Relaxed structures from a DFT study of these cases:
- the etch step (*O)2(*SiH)SiH + F2(g) → (*O)(*SiH)SiHF + *OF (F2 breaking the Si-O back bond; O inserted in two of its back bonds) on Si(100)-(2×1), with one H on each dimer atom
- the etch step F2(g) → F (on a further Si and a further Si) + F (on a further Si), with the surface's Si-Si and Si-Si parted (the first reaction of F2 near the Si-O back bond of (*O)2(*SiH)SiH; O inserted in two of its back bonds) on Si(100)-(2×1), with one H on each dimer atom

They can include metastable forms, forms that only their symmetry keeps from distorting, and reference structures, such as a clean host or a free molecule. Many lattices were held, and may come from another functional. Learned potentials proposed many of the starting structures, and made any amorphous part.

A slab (2 F, 24 H, 2 O and 56 Si atoms), relaxed in r2SCAN+rVV10 with the first 32 atoms held:
84
Lattice="10.8715 0 0 0 10.8715 0 0 0 25" pbc="T T F"
H 0.806 0.806 6.005
H 6.239 0.804 6
H 1.912 1.912 6.005
H 7.35 1.914 6
H 3.524 3.524 6.005
H 8.957 3.522 6
H 4.63 4.63 6.005
H 10.068 4.632 6
H 0.804 6.239 6
H 6.242 6.242 6.005
H 7.348 7.348 6.005
H 1.914 7.35 6
H 3.522 8.957 6
H 8.959 8.959 6.005
H 4.632 10.068 6
H 10.066 10.066 6.005
Si 0 0 6.928
Si 5.436 0 6.928
Si 2.718 2.718 6.928
Si 8.154 2.718 6.928
Si 0 5.436 6.928
Si 5.436 5.436 6.928
Si 2.718 8.154 6.928
Si 8.154 8.154 6.928
Si 4.077 1.359 8.287
Si 9.513 1.359 8.287
Si 1.359 4.077 8.287
Si 6.795 4.077 8.287
Si 4.077 6.795 8.287
Si 9.513 6.795 8.287
Si 1.359 9.513 8.287
Si 6.795 9.513 8.287
Si 8.129 0.023 9.635
Si 5.459 2.704 9.648
Si 10.852 2.747 9.641
Si 2.697 5.455 9.641
Si 0.032 8.119 9.638
Si 5.428 8.15 9.638
Si 2.734 10.869 9.61
Si 8.155 5.419 9.685
Si 1.35 1.348 10.907
Si 4.058 4.07 10.933
Si 9.501 9.49 10.89
Si 6.719 6.755 11.014
Si 4.106 9.551 10.984
Si 6.808 1.373 11.075
Si 9.554 4.094 11.1
Si 1.384 6.797 11.084
Si 2.744 2.667 12.229
Si 8.172 8.12 12.223
Si 10.841 10.868 12.196
Si 5.291 5.399 12.396
Si 2.738 8.264 12.367
Si 5.464 10.83 12.43
Si 8.165 2.747 12.467
Si 0.074 5.429 12.537
Si 4.032 1.342 13.688
Si 9.573 1.279 13.688
Si 9.462 6.857 13.728
Si 6.935 9.452 13.689
Si 1.272 9.599 13.658
Si 1.469 3.888 13.758
Si 6.724 4.131 13.764
Si 4.137 7.011 13.77
O 2.628 4.489 14.805
Si 2.208 0.459 14.919
Si 0.477 2.131 14.94
Si 10.393 8.662 14.917
Si 8.695 10.369 14.923
Si 5.318 2.76 15.047
Si 7.668 5.945 14.952
O 2.966 6.736 15.041
Si 6.039 7.711 14.954
F 2.978 8.124 15.611
Si 3.566 3.932 16.038
H 6.076 1.957 16.052
H 2.58 0.046 16.303
H 0.09 2.511 16.33
H 8.043 5.582 16.349
H 5.68 8.106 16.343
H 10.798 8.308 16.307
H 8.302 10.748 16.311
H 2.728 3.097 16.933
F 4.096 5.147 16.922

A slab (2 F, 24 H, 2 O and 56 Si atoms), relaxed in r2SCAN+rVV10 with the first 32 atoms held:
84
Lattice="10.8715 0 0 0 10.8715 0 0 0 25" pbc="T T F"
H 0.806 0.806 6.005
H 6.239 0.804 6
H 1.912 1.912 6.005
H 7.35 1.914 6
H 3.524 3.524 6.005
H 8.957 3.522 6
H 4.63 4.63 6.005
H 10.068 4.632 6
H 0.804 6.239 6
H 6.242 6.242 6.005
H 7.348 7.348 6.005
H 1.914 7.35 6
H 3.522 8.957 6
H 8.959 8.959 6.005
H 4.632 10.068 6
H 10.066 10.066 6.005
Si 0 0 6.928
Si 5.436 0 6.928
Si 2.718 2.718 6.928
Si 8.154 2.718 6.928
Si 0 5.436 6.928
Si 5.436 5.436 6.928
Si 2.718 8.154 6.928
Si 8.154 8.154 6.928
Si 4.077 1.359 8.287
Si 9.513 1.359 8.287
Si 1.359 4.077 8.287
Si 6.795 4.077 8.287
Si 4.077 6.795 8.287
Si 9.513 6.795 8.287
Si 1.359 9.513 8.287
Si 6.795 9.513 8.287
Si 2.716 0.024 9.633
Si 8.125 0.029 9.641
Si 2.712 5.433 9.639
Si 8.209 5.399 9.65
Si 0.027 8.091 9.645
Si 5.415 8.18 9.622
Si 5.434 2.71 9.653
Si 10.86 2.737 9.654
Si 6.783 6.768 10.877
Si 9.515 9.495 10.883
Si 1.409 1.439 10.963
Si 3.995 4.01 10.961
Si 4.095 9.57 11.008
Si 6.788 1.381 11.081
Si 9.562 4.085 11.131
Si 1.369 6.736 11.093
Si 0.001 0.014 12.147
Si 5.388 5.43 12.166
Si 8.083 8.167 12.193
Si 2.705 8.229 12.335
Si 2.521 2.913 12.425
Si 5.407 0.037 12.476
Si 8.157 2.739 12.489
Si 0.105 5.344 12.63
Si 4.155 6.873 13.534
Si 9.655 7.091 13.511
Si 9.523 1.188 13.64
Si 3.94 1.503 13.646
Si 1.345 9.656 13.614
Si 6.636 4.159 13.688
Si 6.851 9.45 13.711
O 3.234 5.957 14.534
Si 0.664 4.094 14.672
Si 2.273 0.47 14.91
F 8.687 6.444 14.945
Si 5.757 7.791 14.931
Si 10.469 8.785 14.872
Si 8.643 10.335 14.91
Si 4.986 3.095 14.992
Si 0.352 1.851 15.057
Si 7.093 5.85 15.228
F 10.307 4.711 15.56
Si 3.425 4.775 15.639
O 1.882 4.301 15.767
H 5.631 2.56 16.232
H 5.206 8.24 16.243
H 10.818 8.221 16.208
H 8.294 10.748 16.299
H 2.66 10.84 16.262
H 10.735 1.828 16.473
H 7.252 5.406 16.635
H 3.862 5.354 16.937
